Relaxed structures: R-3m KLaTe2(10-14) on F-43m CdTe(110)

2 cells of KLaTe2(10-14) on 3 of CdTe(110), with [1-210] along [1-10]; the film is strained by +0.6% and −1.6% in the plane and +0.4% along its normal. The learned potential PET-MAD placed the film on the substrate, for up to three pairs of terminations. DFT then relaxed up to 6 Å on each side of the interface, with the rest of the substrate held and the rest of the film rigid, and the same atoms of each slab alone.

The interface (30 Cd, 12 K, 12 La and 54 Te atoms), relaxed in r2SCAN+rVV10:
108
Lattice="4.6152 0 0 0 19.5807 0 0 0 56" pbc="T T F"
Te 4.613 5.041 7.523
Te 4.613 11.568 7.523
Te 4.613 18.095 7.523
Cd 2.304 3.733 8.329
Cd 2.304 10.26 8.329
Cd 2.304 16.787 8.329
Cd 4.614 6.459 9.943
Cd 4.614 12.986 9.943
Cd 4.614 19.512 9.943
Te 2.305 1.579 10.071
Te 2.305 8.105 10.071
Te 2.305 14.632 10.071
Cd 2.308 3.264 12.333
Te 0 4.895 12.333
Cd 2.308 9.79 12.333
Te 0 11.422 12.333
Cd 2.308 16.317 12.333
Te 0 17.949 12.333
Cd 0 0 14.641
Te 2.308 1.632 14.641
Cd 0 6.527 14.641
Te 2.308 8.159 14.641
Cd 0 13.054 14.641
Te 2.308 14.686 14.641
Cd 2.308 3.264 16.949
Te 0 4.895 16.949
Cd 2.308 9.79 16.949
Te 0 11.422 16.949
Cd 2.308 16.317 16.949
Te 0 17.949 16.949
Cd 0 0 19.256
Te 2.308 1.632 19.256
Cd 0 6.527 19.256
Te 2.308 8.159 19.256
Cd 0 13.054 19.256
Te 2.308 14.686 19.256
Cd 2.308 3.264 21.564
Te 0 4.895 21.564
Cd 2.308 9.79 21.564
Te 0 11.422 21.564
Cd 2.308 16.317 21.564
Te 0 17.949 21.564
Cd 0 0 23.871
Te 2.308 1.632 23.871
Cd 0 6.527 23.871
Te 2.308 8.159 23.871
Cd 0 13.054 23.871
Te 2.308 14.686 23.871
Cd 2.311 10.02 25.926
Te 0.005 17.864 26.1
Cd 2.314 3.277 26.22
Te 0.003 11.533 26.199
Cd 2.313 16.272 26.164
Te 0.006 4.987 26.383
Te 2.317 8.588 28.312
Te 2.316 1.45 28.428
Cd 0.009 7.037 28.43
Te 2.305 14.704 28.443
Cd 4.612 13.172 28.523
Cd 0.009 19.349 28.463
Te 0.013 17.798 30.942
K 2.317 4.968 31.311
La 2.316 9.731 31.392
Te 0.008 12.069 31.369
La 2.319 0.409 31.47
Te 0.008 7.481 31.462
K 2.339 15.145 31.616
Te 0.011 2.575 31.723
Te 2.315 10.006 34.624
Te 2.317 0.213 34.699
La 0.007 12.241 34.755
K 0.008 17.224 34.763
La 0.009 2.494 34.856
K 0.007 7.317 34.879
Te 2.314 14.502 34.932
Te 2.316 4.74 34.973
Te 0.011 2.5 38.053
Te 0.011 12.291 38.053
La 2.315 4.745 38.19
K 2.315 9.643 38.19
La 2.315 14.535 38.19
K 2.315 19.433 38.19
Te 0.005 6.993 38.328
Te 0.005 16.784 38.328
Te 2.318 4.775 41.441
Te 2.318 14.565 41.441
K 0.007 2.127 41.578
La 0.008 7.019 41.578
K 0.007 11.917 41.578
La 0.008 16.81 41.578
Te 2.312 9.268 41.715
Te 2.312 19.058 41.715
Te 0.006 7.061 44.827
Te 0.006 16.851 44.827
Te 0.002 1.774 44.988
K 2.313 4.424 44.967
La 2.315 9.292 44.962
Te 0.002 11.565 44.988
K 2.313 14.214 44.967
La 2.315 19.083 44.962
La 0.007 1.927 48.114
La 0.007 11.717 48.114
Te 2.317 9.434 48.194
Te 2.317 19.224 48.194
K 0.01 6.7 48.347
K 0.01 16.49 48.347
Te 2.313 4.023 48.498
Te 2.313 13.813 48.498

The strained slab of R-3m KLaTe2(10-14) alone (12 K, 12 La and 24 Te atoms), relaxed in r2SCAN+rVV10:
48
Lattice="4.6152 0 0 0 19.5807 0 0 0 30.24" pbc="T T F"
Te 0.016 7.764 6.503
Te 0.018 17.554 6.51
K 2.324 5.09 6.654
K 2.327 14.88 6.654
Te 0.014 2.356 6.806
Te 0.01 12.148 6.806
La 2.325 0.075 6.896
La 2.322 9.867 6.894
Te 2.319 0.222 10.02
La 0.013 2.495 10.042
K 0.012 7.357 10.033
Te 2.317 10.011 10.018
La 0.012 12.286 10.041
K 0.015 17.15 10.04
Te 2.316 4.725 10.177
Te 2.315 14.515 10.177
Te 0.013 2.515 13.292
Te 0.013 12.306 13.292
La 2.317 4.76 13.429
K 2.317 9.658 13.429
La 2.317 14.55 13.429
K 2.317 19.448 13.429
Te 0.007 7.008 13.566
Te 0.007 16.799 13.566
Te 2.321 4.79 16.68
Te 2.321 14.58 16.68
K 0.009 2.142 16.817
La 0.01 7.034 16.817
K 0.009 11.932 16.817
La 0.01 16.825 16.817
Te 2.314 9.283 16.954
Te 2.314 19.073 16.954
Te 0.008 7.076 20.065
Te 0.008 16.866 20.065
Te 0.004 1.789 20.227
K 2.315 4.439 20.206
La 2.317 9.307 20.201
Te 0.004 11.58 20.227
K 2.315 14.229 20.206
La 2.317 19.098 20.201
La 0.009 1.942 23.353
Te 2.319 9.449 23.432
La 0.009 11.732 23.353
Te 2.319 19.239 23.432
K 0.012 6.715 23.586
K 0.012 16.505 23.586
Te 2.315 4.038 23.737
Te 2.315 13.828 23.737
